Relaxed point defects in InGa3O6 (P-1)

Each is one defect in a periodic cell, named by the atoms that it adds and removes. Nearby atoms may have rearranged, and its site needn't be the most stable one. Unless it was free, the lattice is the bulk crystal's, which may come from another functional.

One interstitial S atom (Ga24In8O48S, charge +3, atomic moments summing to 0.8 μB), loosely relaxed in r2SCAN:
81
Lattice="-1.5567 7.6273 5.7472 7.8811 6.3026 0.0064 -7.8362 4.9696 -5.7348" pbc="T T T"
O -3.124 9.142 -5.332
Ga 0.122 11.123 -5.194
Ga -3.227 7.151 -4.814
In -6.194 7.307 -4.48
O -1.53 11.607 -4.415
O -6.256 5.185 -4.21
Ga -3.075 10.564 -4.079
O -7.983 7.598 -3.455
O -4.417 7.618 -3.375
S -0.982 9.228 -3.356
O -1.435 7.727 -3.158
O -6.404 10.041 -2.367
O -1.69 3.62 -2.265
O 3.3 10.016 -2.282
O -0.288 9.795 -2.165
O -2.97 10.198 -2.228
Ga 1.651 7 -1.673
Ga 0.03 13.369 -1.717
Ga -4.618 6.991 -1.649
Ga 4.723 7.092 -1.637
O 1.617 12.434 -1.57
Ga -3.12 13.288 -1.618
O 0.056 6.084 -1.443
Ga -1.525 6.944 -1.355
O -4.763 12.493 -1.429
O -3.076 5.992 -1.302
O 3.204 6.047 -1.317
O -1.506 12.41 -1.247
In 0.016 3.995 -1.086
Ga -7.815 10.321 -1.143
In -4.755 10.388 -1.126
In 1.639 10.4 -1.081
Ga -3.13 4.016 -1.039
Ga -1.657 10.534 -0.796
O 1.493 8.349 -0.372
O 0.178 14.713 -0.427
O -0.001 1.836 -0.282
O -4.764 8.319 -0.349
O -1.542 8.447 -0.318
O 4.777 8.429 -0.335
O -3.174 14.606 -0.219
O -1.402 16.912 0.147
O -0.038 10.517 0.346
O -1.612 4.134 0.382
O 1.65 4.294 0.359
O -6.338 10.474 0.384
O -3.14 10.609 0.407
O 3.244 10.585 0.373
Ga -0.004 8.533 1.016
In -1.399 14.675 0.967
In -3.174 8.517 1.138
Ga 6.236 8.576 1.139
Ga 1.61 14.822 1.082
In 3.146 8.557 1.163
O -0.07 6.584 1.322
O 1.549 12.847 1.335
O -4.708 12.904 1.439
O 3.165 6.481 1.508
Ga 1.521 5.662 1.631
O -3.118 6.445 1.557
O -1.546 12.702 1.594
Ga -1.542 5.481 1.67
Ga -6.26 11.812 1.685
Ga 0.066 11.782 1.741
Ga 3.12 11.913 1.684
Ga -3.191 11.88 1.77
O -1.44 9.074 2.208
O -4.852 8.845 2.325
O 1.395 8.849 2.287
O 0.131 15.169 2.31
O 4.83 8.915 2.395
O 6.45 11.25 3.405
O 3.003 11.318 3.425
O 0.167 11.29 3.497
Ga -1.542 8.458 3.858
Ga 1.486 8.443 4.069
O 4.802 13.806 4.295
O -0.08 7.417 4.448
In 4.728 11.667 4.523
Ga 1.608 11.737 4.703
O 1.617 9.779 5.372

One interstitial F atom (FGa24In8O48, charge -1), loosely relaxed in r2SCAN:
81
Lattice="-1.5567 7.6273 5.7472 7.8811 6.3026 0.0064 -7.8362 4.9696 -5.7348" pbc="T T T"
O -3.255 9.109 -5.407
Ga -3.179 7.1 -4.755
In -6.254 7.168 -4.606
O -1.584 11.547 -4.416
O -6.314 5.09 -4.231
Ga -4.748 4.137 -4.05
Ga -3.02 10.38 -4.014
Ga -0.072 10.495 -4.042
F -1.438 8.996 -3.775
O -1.739 6.673 -3.48
O -7.969 7.558 -3.466
O -4.514 7.538 -3.43
O -1.706 3.814 -2.332
O -6.35 10.029 -2.297
O 3.32 10.059 -2.264
O -3.028 10.119 -2.189
O -0.048 10.222 -2.213
Ga -1.595 7.005 -1.658
Ga 1.636 7.027 -1.668
Ga -4.648 7.076 -1.653
Ga 4.702 7.099 -1.684
Ga -3.058 13.346 -1.702
Ga 0.012 13.396 -1.687
O -4.694 12.512 -1.646
O 1.622 12.514 -1.5
O 3.188 6.057 -1.362
O 0.033 6.156 -1.439
O -1.518 12.401 -1.333
O -3.147 6.066 -1.216
In 0.006 4.059 -1.125
Ga -7.806 10.366 -1.079
In 1.63 10.43 -1.06
Ga -3.116 4.097 -1.04
Ga -1.534 10.446 -1.011
In -4.696 10.491 -1.007
O -0.063 2.016 -0.368
O -1.489 8.424 -0.429
O 4.809 8.448 -0.4
O 0.106 14.719 -0.381
O 1.556 8.335 -0.348
O -4.743 8.375 -0.327
O -3.184 14.639 -0.349
O -1.352 16.906 0.25
O -1.614 4.183 0.375
O 1.634 4.26 0.363
O -6.354 10.43 0.401
O -0.023 10.451 0.421
O 3.263 10.577 0.382
O -3.019 10.68 0.426
Ga 0.016 8.507 1.033
Ga 6.305 8.505 1.046
Ga 1.585 14.807 1.049
In 3.197 8.493 1.139
In -3.105 8.613 1.133
O -4.862 12.737 1.09
In -1.547 14.876 1.13
O 0.019 6.555 1.346
O 1.607 12.85 1.332
O -1.41 12.762 1.442
O 3.226 6.403 1.461
O -3.083 6.498 1.534
Ga -1.513 5.526 1.671
Ga 1.588 5.586 1.681
Ga 0.101 11.795 1.701
Ga 3.186 11.921 1.679
Ga -3.163 12.183 1.72
O 1.456 8.899 2.249
O -4.853 8.87 2.287
O -1.395 8.869 2.323
O 4.896 8.946 2.297
O 0.152 15.224 2.333
O 3.045 11.349 3.415
O 6.454 11.346 3.436
O 0.181 11.357 3.477
Ga 1.54 8.445 4.018
Ga -1.509 8.312 4.071
O 4.73 13.794 4.243
O 0.064 7.377 4.378
In 4.738 11.719 4.63
Ga 1.615 11.726 4.7
O 1.61 9.748 5.336

One interstitial F atom (FGa24In8O48, charge +1), loosely relaxed in r2SCAN:
81
Lattice="-1.5567 7.6273 5.7472 7.8811 6.3026 0.0064 -7.8362 4.9696 -5.7348" pbc="T T T"
O -3.138 9.044 -5.32
Ga -3.265 7.054 -4.884
In -6.279 7.188 -4.612
O -1.611 11.498 -4.406
O -6.291 5.086 -4.228
Ga -0.037 10.593 -4.229
Ga -3.092 10.4 -4.023
F -1.838 6.813 -3.499
O -7.998 7.507 -3.473
O -4.527 7.48 -3.472
O -0.715 8.582 -2.845
O -1.719 3.748 -2.353
O -0.174 9.886 -2.399
O -6.386 9.965 -2.351
O 3.31 10.06 -2.278
O -2.98 9.993 -2.232
Ga -4.633 6.983 -1.696
Ga 1.65 6.979 -1.693
Ga 4.717 7.075 -1.677
Ga -3.057 13.276 -1.687
Ga 0.014 13.373 -1.696
Ga -1.495 7.161 -1.574
O -4.699 12.441 -1.576
O 1.596 12.416 -1.554
O 0.022 6.131 -1.508
O -1.492 12.298 -1.372
O 3.209 6.027 -1.32
O -3.041 6.105 -1.294
In -0.011 4.04 -1.159
Ga -3.103 4.109 -1.061
Ga -7.808 10.334 -1.104
In -4.724 10.366 -1.109
In 1.63 10.367 -1.071
Ga -1.617 10.41 -0.918
O -0.073 1.992 -0.355
O -4.756 8.293 -0.358
O 1.523 8.318 -0.383
O 4.803 8.43 -0.397
O 0.102 14.696 -0.405
O -1.497 8.472 -0.27
O -3.172 14.569 -0.316
O 1.651 4.249 0.322
O -0.03 10.489 0.336
O 3.272 10.563 0.35
O -1.459 16.852 0.289
O -1.619 4.153 0.358
O -6.361 10.408 0.362
O -3.079 10.592 0.381
Ga 6.275 8.515 1.033
Ga 1.631 14.758 1.025
Ga -0.001 8.5 1.073
In 3.191 8.486 1.11
In -1.47 14.848 1.129
In -3.121 8.52 1.181
O -4.813 12.749 1.184
O -0.016 6.536 1.323
O 1.596 12.808 1.296
O -3.105 6.428 1.542
O 3.188 6.402 1.492
O -1.517 12.757 1.462
Ga 1.549 5.57 1.642
Ga -1.527 5.478 1.667
Ga -6.28 11.727 1.673
Ga 0.058 11.819 1.668
Ga 3.152 11.871 1.679
Ga -3.186 11.967 1.666
O 1.456 8.87 2.238
O -4.84 8.853 2.291
O 4.877 8.897 2.314
O 0.249 15.12 2.301
O -1.401 8.909 2.352
O 3.015 11.305 3.423
O 6.455 11.3 3.439
O 0.157 11.367 3.433
Ga 1.538 8.379 3.996
Ga -1.519 8.302 4.072
O 4.736 13.751 4.249
O 0.045 7.334 4.391
In 4.723 11.658 4.581
Ga 1.592 11.71 4.666
O 1.593 9.732 5.287

One interstitial F atom (FGa24In8O48, charge +3), loosely relaxed in r2SCAN:
81
Lattice="-1.5567 7.6273 5.7472 7.8811 6.3026 0.0064 -7.8362 4.9696 -5.7348" pbc="T T T"
O -3.158 9.09 -5.338
In -6.211 7.132 -4.78
O -1.541 11.561 -4.37
O -6.249 5.157 -4.191
Ga -3.044 10.448 -4.051
Ga 0.003 10.578 -4.027
O -1.709 7.506 -3.481
F -4.444 7.314 -3.381
O -7.589 7.974 -3.1
O -6.351 8.571 -2.662
O -6.47 10.009 -2.444
O -1.686 3.694 -2.338
O -0.106 9.949 -2.321
O -2.987 9.991 -2.279
O 3.328 10.049 -2.309
Ga 1.651 6.999 -1.671
Ga -1.563 7.092 -1.694
Ga -3.001 13.295 -1.736
O -4.651 12.451 -1.586
O 0.022 6.15 -1.543
Ga -4.647 6.9 -1.472
O 1.62 12.377 -1.492
O -1.464 12.303 -1.385
Ga 0.054 13.301 -1.384
O -3.06 6.027 -1.326
O 3.198 6.01 -1.344
In 0.006 4.074 -1.171
Ga -3.116 4.076 -1.097
In 1.605 10.277 -1.136
Ga -1.509 10.328 -1.046
In -4.625 10.423 -1.041
Ga -7.899 10.445 -0.896
O 4.747 8.417 -0.465
O -4.758 8.348 -0.354
O -1.481 8.411 -0.383
O -3.073 14.595 -0.392
O -0.09 1.981 -0.298
O 1.556 8.272 -0.317
O 0.132 14.764 -0.284
O 1.683 4.216 0.334
O -6.317 10.516 0.326
O 3.266 10.575 0.325
O -1.57 4.113 0.383
O -0.008 10.445 0.376
O -2.996 10.564 0.357
O -1.475 16.895 0.4
Ga 6.158 8.446 0.808
Ga -4.535 14.726 0.896
Ga 0.008 8.517 1.047
In -3.073 8.506 1.143
In 3.193 8.562 1.145
Ga 1.611 14.812 1.099
In -1.485 14.836 1.221
O -0.025 6.545 1.298
O -4.668 12.824 1.278
O 1.588 12.839 1.329
Ga 1.581 5.7 1.426
O -3.092 6.418 1.519
O 3.222 6.455 1.488
O -1.464 12.733 1.493
Ga -1.517 5.461 1.693
Ga -6.198 11.826 1.675
Ga 0.096 11.754 1.707
Ga -3.095 11.886 1.669
Ga 3.154 11.875 1.668
O -4.814 8.879 2.252
O -1.389 8.887 2.339
O 1.46 8.866 2.271
O 4.985 8.898 2.26
O 0.226 15.254 2.363
O 3.054 11.287 3.409
O 0.189 11.288 3.48
O 6.502 11.4 3.5
Ga 1.594 8.417 4.023
Ga 3.134 14.679 4.007
Ga -1.513 8.292 4.055
O 4.729 13.786 4.267
O 0.082 7.386 4.434
In 4.74 11.698 4.599
Ga 1.653 11.705 4.657
O 1.728 9.716 5.375

One interstitial F atom (FGa24In8O48, atomic moments summing to 0.9 μB), loosely relaxed in r2SCAN:
81
Lattice="-1.5567 7.6273 5.7472 7.8811 6.3026 0.0064 -7.8362 4.9696 -5.7348" pbc="T T T"
O -3.178 9.099 -5.337
Ga -3.066 7.11 -4.772
In -6.223 7.196 -4.628
O -1.57 11.524 -4.394
O -6.267 5.103 -4.213
Ga -4.638 4.236 -4.043
Ga -3.07 10.45 -4.046
Ga -0.011 10.583 -4.041
O -4.46 7.102 -3.478
O -1.681 7.521 -3.479
O -7.956 7.56 -3.469
F -5.543 8.99 -2.872
O -1.678 3.718 -2.321
O -2.958 10.027 -2.266
O -0.099 9.991 -2.309
O 3.345 10.079 -2.268
O -6.537 10.738 -2.228
Ga -4.646 6.994 -1.658
Ga 1.65 7.004 -1.674
Ga -1.576 7.098 -1.7
Ga 4.697 7.108 -1.692
Ga -3.009 13.315 -1.68
Ga 0.037 13.423 -1.688
O 0.016 6.164 -1.574
O -4.623 12.482 -1.508
O 1.598 12.471 -1.472
O 3.205 6.036 -1.35
O -3.067 6.065 -1.26
O -1.459 12.354 -1.336
In 0.009 4.099 -1.124
In -4.684 10.397 -1.107
In 1.606 10.375 -1.126
Ga -3.099 4.099 -1.038
Ga -1.507 10.383 -1.041
Ga -7.891 10.455 -0.909
O -4.744 8.338 -0.353
O 1.555 8.319 -0.356
O -1.463 8.424 -0.391
O 4.801 8.444 -0.391
O -3.114 14.63 -0.356
O 0.139 14.785 -0.403
O -0.076 2.048 -0.345
O 1.654 4.276 0.303
O -2.999 10.55 0.344
O -1.622 4.172 0.386
O -6.315 10.489 0.413
O -0.003 10.453 0.393
O 3.241 10.584 0.362
O -1.485 16.881 0.393
Ga 0.02 8.486 1.032
Ga 6.311 8.522 1.044
In -3.092 8.507 1.105
In 3.197 8.534 1.133
Ga 1.622 14.84 1.065
O -0.017 6.513 1.237
O -4.634 12.769 1.24
In -1.493 14.816 1.155
O 1.592 12.872 1.337
O -3.102 6.441 1.549
O 3.206 6.441 1.481
O -1.484 12.732 1.484
Ga 1.577 5.595 1.642
Ga -1.517 5.502 1.695
Ga 0.098 11.799 1.681
Ga -3.093 11.851 1.673
Ga 3.147 11.906 1.672
O 1.452 8.806 2.276
O -4.81 8.882 2.275
O -1.398 8.85 2.314
O 4.906 8.919 2.314
O 0.206 15.206 2.327
O 0.172 11.342 3.45
O 3.039 11.329 3.413
O 6.477 11.409 3.493
Ga 1.579 8.361 4.045
Ga -1.556 8.384 4.068
O 4.722 13.801 4.259
O -0.005 7.48 4.561
In 4.72 11.715 4.611
Ga 1.618 11.688 4.674
O 1.681 9.741 5.329

One interstitial F atom (FGa24In8O48, charge +2, atomic moments summing to 0.9 μB), loosely relaxed in r2SCAN:
81
Lattice="-1.5567 7.6273 5.7472 7.8811 6.3026 0.0064 -7.8362 4.9696 -5.7348" pbc="T T T"
O -3.166 9.083 -5.332
Ga -2.999 7.098 -4.842
In -6.272 7.183 -4.677
O -1.565 11.517 -4.418
O -6.219 5.131 -4.24
Ga -3.047 10.441 -4.046
Ga 0.011 10.61 -4.042
O -8.005 7.392 -3.46
O -1.698 7.495 -3.48
F -4.421 7.329 -3.373
O -6.34 8.631 -2.622
O -6.41 10.006 -2.439
O -1.691 3.697 -2.331
O -2.985 10.005 -2.265
O -0.098 9.985 -2.328
O 3.342 10.04 -2.289
Ga 1.66 6.998 -1.679
Ga -1.555 7.093 -1.689
Ga -3.015 13.278 -1.71
Ga 0.036 13.396 -1.62
O 0.03 6.15 -1.514
Ga -4.651 6.914 -1.471
O 1.61 12.42 -1.525
O -4.675 12.451 -1.545
O -3.061 6.036 -1.32
O 3.218 6.032 -1.329
O -1.473 12.327 -1.313
In 0.016 4.053 -1.179
Ga -3.094 4.068 -1.061
In 1.606 10.322 -1.138
In -4.61 10.433 -1.013
Ga -1.493 10.366 -1.045
Ga -7.892 10.426 -0.895
O -0.054 2.001 -0.373
O -1.473 8.424 -0.385
O 4.813 8.43 -0.4
O -3.096 14.6 -0.383
O 1.562 8.29 -0.331
O -4.739 8.354 -0.338
O 0.114 14.752 -0.333
O 1.684 4.246 0.32
O -6.307 10.492 0.341
O 3.263 10.592 0.329
O -1.573 4.148 0.379
O 0.004 10.456 0.378
O -2.988 10.568 0.377
O -1.474 16.894 0.397
Ga 0.02 8.533 1.045
Ga 6.266 8.496 0.982
In 3.203 8.558 1.131
Ga 1.616 14.802 1.087
In -3.067 8.511 1.16
In -1.486 14.821 1.181
O -0.014 6.56 1.325
O -4.669 12.819 1.288
O 1.611 12.844 1.323
Ga 1.588 5.707 1.424
O -3.083 6.422 1.526
O 3.225 6.456 1.504
O -1.468 12.738 1.537
Ga -1.505 5.471 1.695
Ga -6.193 11.811 1.689
Ga 0.107 11.78 1.688
Ga -3.095 11.894 1.686
Ga 3.165 11.876 1.687
O -4.815 8.874 2.273
O -1.376 8.899 2.33
O 1.471 8.866 2.277
O 4.906 8.907 2.301
O 0.219 15.228 2.343
O 3.057 11.296 3.427
O 0.21 11.322 3.463
O 6.522 11.346 3.489
Ga 1.574 8.43 4.043
Ga -1.497 8.308 4.055
Ga 3.167 14.714 4.052
O 4.751 13.772 4.229
O 0.082 7.348 4.392
In 4.75 11.699 4.603
Ga 1.649 11.707 4.674
O 1.684 9.721 5.406

One interstitial Cu atom (CuGa24In8O48, charge +1), loosely relaxed in r2SCAN:
81
Lattice="-1.5567 7.6273 5.7472 7.8811 6.3026 0.0064 -7.8362 4.9696 -5.7348" pbc="T T T"
O -3.15 9.123 -5.326
Ga -3.172 7.122 -4.734
In -6.228 7.227 -4.611
O -1.594 11.559 -4.483
O -6.198 5.144 -4.288
Ga 0.029 10.712 -4.221
Ga -3.096 10.521 -4.086
O -7.984 7.511 -3.491
O -1.717 7.193 -3.408
O -4.519 7.565 -3.42
Cu -1.095 8.836 -2.909
O -0.127 10.308 -2.354
O -1.712 3.717 -2.323
O -6.389 9.984 -2.34
O 3.292 9.992 -2.289
O -2.917 10.09 -2.283
Ga -4.662 7.004 -1.681
Ga 1.644 6.979 -1.679
Ga -3.104 13.354 -1.689
Ga 0.015 13.396 -1.712
O 0.051 6.072 -1.451
Ga -1.585 6.862 -1.505
O -4.705 12.457 -1.535
O 1.595 12.458 -1.534
O -3.163 5.975 -1.27
O 3.211 6.038 -1.33
O -1.535 12.452 -1.27
In 0.017 3.991 -1.15
Ga -3.142 4.028 -1.059
Ga -7.8 10.368 -1.069
In -4.702 10.371 -1.138
In 1.601 10.387 -1.111
Ga -1.559 10.555 -0.93
O -0.048 1.979 -0.356
O -4.736 8.32 -0.365
O 1.5 8.323 -0.385
O -1.488 8.395 -0.402
O 4.783 8.421 -0.4
O 0.133 14.718 -0.401
O -3.181 14.632 -0.324
O 1.661 4.271 0.333
O -1.447 16.881 0.345
O -1.617 4.154 0.364
O -6.325 10.441 0.368
O -0.044 10.47 0.368
O -3.062 10.586 0.353
O 3.225 10.557 0.353
Ga -0.007 8.491 1.036
Ga 6.274 8.536 1.028
In -1.477 14.739 1.049
Ga 1.609 14.794 1.041
In -3.112 8.514 1.12
In 3.158 8.521 1.112
O -0.041 6.535 1.333
O -4.735 12.803 1.292
O 1.592 12.829 1.316
O -3.097 6.427 1.51
O 3.151 6.448 1.498
O -1.499 12.693 1.533
Ga -1.532 5.46 1.7
Ga 1.527 5.586 1.652
Ga -6.224 11.758 1.678
Ga 0.094 11.781 1.704
Ga -3.159 11.909 1.687
Ga 3.156 11.88 1.673
O -4.839 8.867 2.262
O -1.415 8.915 2.299
O 1.431 8.863 2.257
O 4.86 8.906 2.3
O 0.17 15.138 2.312
O 3.046 11.33 3.423
O 0.2 11.315 3.464
O 6.459 11.302 3.473
Ga -1.512 8.324 4.031
Ga 1.539 8.417 4.034
Ga 3.153 14.717 4.039
O 4.74 13.782 4.202
O 0.038 7.354 4.377
In 4.734 11.711 4.618
Ga 1.631 11.707 4.689
O 1.656 9.751 5.342

One interstitial Cu atom (CuGa24In8O48, charge +3, atomic moments summing to 1.9 μB), loosely relaxed in r2SCAN:
81
Lattice="-1.5567 7.6273 5.7472 7.8811 6.3026 0.0064 -7.8362 4.9696 -5.7348" pbc="T T T"
O -3.193 9.179 -5.341
Ga -3.072 7.267 -4.584
In -6.255 7.236 -4.461
O -1.519 11.528 -4.44
O -6.05 4.963 -4.177
Ga -3.044 10.54 -4.056
Ga 0.058 10.605 -4.078
O -8 7.538 -3.403
O -1.607 7.617 -3.424
O -4.517 7.656 -3.358
O -1.683 3.708 -2.312
O -6.42 10.003 -2.334
O -2.945 10.077 -2.291
O -0.063 10.124 -2.311
O 3.316 10.018 -2.072
Ga -4.613 6.967 -1.664
Ga -1.539 7.095 -1.668
Ga 1.626 7.076 -1.696
Ga 4.726 7.18 -1.721
Ga -3.158 13.345 -1.623
Ga -0.041 13.37 -1.638
O 0.06 6.146 -1.546
O 1.594 12.515 -1.47
O 3.199 6.123 -1.403
O -4.902 12.601 -1.437
O -3.045 6.056 -1.307
O -1.578 12.403 -1.256
In -4.679 10.35 -1.221
In 0.014 4.054 -1.093
Ga -7.83 10.397 -1.109
Ga -1.528 10.438 -1.056
Ga -3.055 4.124 -0.986
In 1.568 10.47 -0.993
O -1.514 8.449 -0.39
O 1.509 8.357 -0.392
O 4.855 8.442 -0.371
O -0.026 2.024 -0.27
O -4.772 8.302 -0.325
O -3.161 14.673 -0.306
O 0.154 14.722 -0.328
O -6.201 14.581 -0.194
Cu -6.189 12.614 0.159
O -3.11 10.611 0.337
O -6.298 10.679 0.251
O -1.395 16.911 0.331
O -1.604 4.192 0.42
O 1.684 4.306 0.352
O -0.113 10.488 0.38
O 3.286 10.594 0.396
Ga 1.632 14.484 0.938
Ga -0.05 8.508 0.968
In 3.207 8.505 1.036
Ga 6.293 8.523 1.094
In -3.126 8.585 1.143
In -1.508 14.823 1.107
O -0.027 6.584 1.316
O -4.706 12.93 1.376
O 1.554 12.709 1.463
O -3.177 6.492 1.567
O 3.174 6.464 1.552
O -1.481 12.748 1.618
Ga -1.561 5.576 1.677
Ga 1.532 5.638 1.666
Ga -3.168 11.921 1.683
Ga 0.012 11.671 1.798
Ga 3.166 11.792 1.785
O 1.448 9.039 2.049
Ga -6.475 10.71 2.085
O -4.995 9.062 2.23
O 4.834 8.849 2.348
O -1.411 8.898 2.338
O 0.287 15.399 2.281
O 2.98 11.216 3.531
O 6.444 11.431 3.461
O 0.252 11.11 3.564
Ga 1.448 8.978 3.796
Ga -1.525 8.384 4.108
O 4.713 13.823 4.177
O 0.167 7.558 4.414
In 4.734 11.743 4.651
Ga 1.622 11.885 4.782

One interstitial Cu atom (CuGa24In8O48, charge +2, atomic moments summing to 0.9 μB), loosely relaxed in r2SCAN:
81
Lattice="-1.5567 7.6273 5.7472 7.8811 6.3026 0.0064 -7.8362 4.9696 -5.7348" pbc="T T T"
O -3.186 9.182 -5.284
In -6.259 7.176 -4.638
O -1.478 11.618 -4.46
Ga -3.071 10.775 -4.277
O -6.234 5.107 -4.217
Ga 0.015 10.579 -4.064
O -7.938 7.596 -3.461
O -4.501 7.239 -3.383
O -1.819 7.49 -3.41
Cu -3.385 8.614 -2.933
O -2.956 10.279 -2.382
O -1.671 3.67 -2.312
O -6.34 10.033 -2.32
O -0.148 9.986 -2.336
O 3.324 10.029 -2.246
Ga 1.672 7.01 -1.658
Ga -3.043 13.321 -1.703
Ga 0.004 13.432 -1.686
O 0.055 6.123 -1.554
Ga -1.532 6.991 -1.593
Ga -4.696 6.794 -1.509
O 1.525 12.401 -1.482
O -4.696 12.525 -1.524
O -3.057 5.985 -1.26
O 3.243 6.072 -1.328
O -1.493 12.379 -1.335
In 0.039 4.052 -1.13
In 1.564 10.321 -1.131
Ga -7.81 10.38 -1.051
Ga -3.09 4.042 -1.039
Ga -1.479 10.448 -1.02
In -4.731 10.494 -1.033
O -0.029 2.029 -0.368
O -4.716 8.325 -0.437
O -1.502 8.436 -0.43
O 4.801 8.437 -0.376
O 0.112 14.741 -0.368
O 1.51 8.316 -0.339
O -3.146 14.608 -0.324
O -3.016 10.551 0.298
O 3.224 10.623 0.342
O -1.59 4.179 0.377
O 1.697 4.27 0.375
O -6.347 10.453 0.393
O -0.04 10.481 0.389
O -1.483 16.869 0.384
Ga -4.671 14.525 0.875
Ga 6.331 8.587 1.04
In -3.102 8.497 1.101
Ga -0.009 8.524 1.055
In 3.158 8.619 1.131
Ga 1.586 14.817 1.054
In -1.509 14.838 1.157
O -0.037 6.554 1.306
O -4.674 12.679 1.273
O 1.607 12.872 1.333
O -3.112 6.433 1.536
O 3.119 6.544 1.472
O -1.518 12.752 1.507
Ga -1.529 5.494 1.707
Ga 1.529 5.62 1.662
Ga -6.238 11.754 1.724
Ga -3.087 11.801 1.689
Ga 0.089 11.83 1.686
Ga 3.143 11.887 1.722
O -4.829 8.916 2.23
O -1.428 8.893 2.309
O 1.421 8.922 2.271
O 4.893 8.911 2.298
O 0.182 15.205 2.342
O 3.048 11.312 3.463
O 6.463 11.345 3.485
O 0.207 11.386 3.464
Ga 1.523 8.436 4.019
Ga 3.167 14.777 4.013
Ga -1.527 8.333 4.057
O 4.72 13.8 4.239
O 0.038 7.373 4.405
In 4.739 11.723 4.639
Ga 1.63 11.742 4.705
O 1.667 9.743 5.368

One interstitial P atom (Ga24In8O48P, charge -3), loosely relaxed in r2SCAN:
81
Lattice="-1.5567 7.6273 5.7472 7.8811 6.3026 0.0064 -7.8362 4.9696 -5.7348" pbc="T T T"
Ga -3.152 7.402 -4.93
In -6.252 7.089 -4.613
O -1.533 11.436 -4.336
O -6.299 4.992 -4.182
Ga -0.067 10.295 -3.976
Ga -3.001 10.352 -3.936
O -7.998 7.529 -3.506
O -1.087 8.492 -3.538
O -4.998 8.183 -3.368
P -2.908 6.224 -3.07
O -1.731 3.571 -2.238
O 3.299 9.865 -2.2
O -6.332 10.212 -2.151
O -2.961 10.078 -2.123
O -0.022 10.266 -2.126
Ga -1.405 7.482 -1.973
O -4.647 12.517 -1.758
Ga 1.641 7.014 -1.669
Ga -4.633 7.121 -1.745
Ga 4.724 7.142 -1.707
Ga -3.024 13.348 -1.705
Ga 0.013 13.346 -1.742
O -0.022 6.242 -1.571
O 1.621 12.504 -1.577
O 3.218 6.084 -1.357
O -1.519 12.393 -1.269
In -0.041 4.151 -1.133
Ga -7.818 10.379 -1.021
In 1.669 10.457 -0.986
Ga -3.189 4.07 -0.925
Ga -1.476 10.446 -0.905
In -4.666 10.539 -0.865
O -3.729 5.895 -0.515
O -0.041 2.03 -0.351
O -1.397 8.397 -0.358
O 0.084 14.624 -0.411
O -3.168 14.688 -0.421
O 1.531 8.28 -0.323
O -4.727 8.41 -0.332
O 4.815 8.374 -0.324
O 1.63 4.261 0.221
O -1.439 16.922 0.164
O 4.684 4.24 0.279
O -1.626 4.161 0.38
O -6.542 10.288 0.463
O 3.149 10.283 0.542
O -2.832 10.498 0.483
O 0.014 10.476 0.464
O -4.805 12.045 0.788
Ga 0.06 8.395 1.045
Ga 6.313 8.419 1.018
Ga 1.613 14.744 1.018
In -1.5 14.82 1.027
In -3.06 8.432 1.091
In 3.172 8.326 1.238
O 1.636 12.812 1.27
O 0.15 6.414 1.352
Ga 3.297 11.907 1.42
O 3.244 6.272 1.494
O -1.55 12.756 1.529
Ga -1.4 5.464 1.68
Ga 0.076 11.854 1.678
Ga 1.699 5.293 1.775
Ga -6.307 11.617 1.757
Ga -3.217 11.885 1.771
O -2.965 6.436 1.868
O -4.801 8.826 2.252
O -1.364 8.781 2.313
O 1.424 8.829 2.292
O 4.933 8.877 2.286
O 0.194 15.079 2.308
O 3.016 11.402 3.312
O 6.545 11.224 3.431
O 0.131 11.387 3.436
Ga 1.559 8.387 4.044
Ga -1.499 8.349 4.081
O 4.743 13.858 4.328
In 4.762 11.764 4.411
O 0.052 7.417 4.465
Ga 1.604 11.777 4.586
O 1.656 9.758 5.319

One interstitial P atom (Ga24In8O48P, charge -1), loosely relaxed in r2SCAN:
81
Lattice="-1.5567 7.6273 5.7472 7.8811 6.3026 0.0064 -7.8362 4.9696 -5.7348" pbc="T T T"
O -3.136 9.172 -5.438
In -6.32 6.888 -4.911
Ga -3.033 7.136 -4.877
O -1.543 11.492 -4.406
Ga -3.099 10.461 -4.06
O -6.268 4.954 -3.975
Ga -0.048 10.468 -4.003
O -7.941 7.494 -3.495
O -1.608 7.503 -3.524
P -4.655 7.671 -3.376
O -5.055 9.203 -3.121
O -1.658 3.68 -2.333
O -0.124 9.87 -2.278
O -2.856 10.104 -2.265
O 3.378 9.971 -2.223
O -6.513 10.957 -2.212
Ga 1.638 6.958 -1.689
Ga -1.599 7.107 -1.742
Ga 4.66 7.079 -1.653
Ga -2.978 13.253 -1.677
Ga 0.084 13.38 -1.72
O -0.009 6.163 -1.621
O 3.182 5.991 -1.394
Ga -4.668 6.805 -1.352
O -4.56 12.422 -1.407
O -1.412 12.335 -1.318
O -3.015 5.965 -1.224
In -4.69 10.312 -1.202
In 1.595 10.266 -1.159
O 1.538 12.345 -1.229
In 0.01 4.128 -1.121
Ga -3.061 4.022 -1.024
Ga -1.489 10.371 -0.997
Ga -7.853 10.511 -0.953
O 0.173 14.782 -0.459
O -0.193 2.057 -0.4
O 1.55 8.269 -0.365
O -1.512 8.379 -0.378
O 4.802 8.414 -0.357
O -3.08 14.611 -0.392
O -4.768 8.303 -0.239
O 1.648 4.263 0.23
O -1.627 4.143 0.405
O -0.023 10.386 0.404
O -6.291 10.457 0.404
O -3.036 10.547 0.361
O 3.226 10.57 0.364
O -1.473 16.844 0.366
Ga 0.026 8.409 1.011
Ga 6.296 8.503 1.083
In -1.447 14.782 1.095
Ga 1.625 14.826 1.089
O 0.025 6.447 1.188
In -3.105 8.529 1.166
In 3.184 8.556 1.158
O 3.218 6.499 1.403
O -4.714 12.819 1.381
O 1.572 12.868 1.411
O -3.121 6.433 1.524
O -1.5 12.705 1.453
Ga -1.509 5.518 1.659
Ga 1.641 5.522 1.674
Ga -6.187 11.725 1.747
Ga 0.078 11.759 1.658
Ga -3.137 11.875 1.67
Ga 3.13 11.886 1.681
O 1.427 8.749 2.278
O -1.377 8.767 2.307
O -4.826 8.906 2.326
O 4.899 8.905 2.339
O 0.205 15.215 2.323
O 0.137 11.297 3.416
O 3.045 11.288 3.393
O 6.497 11.465 3.464
Ga 1.556 8.094 3.991
Ga -1.599 8.352 4.056
O 4.686 13.779 4.222
Ga 1.596 11.613 4.64
In 4.735 11.7 4.569
O -0.101 7.593 4.798
O 1.726 9.648 5.183
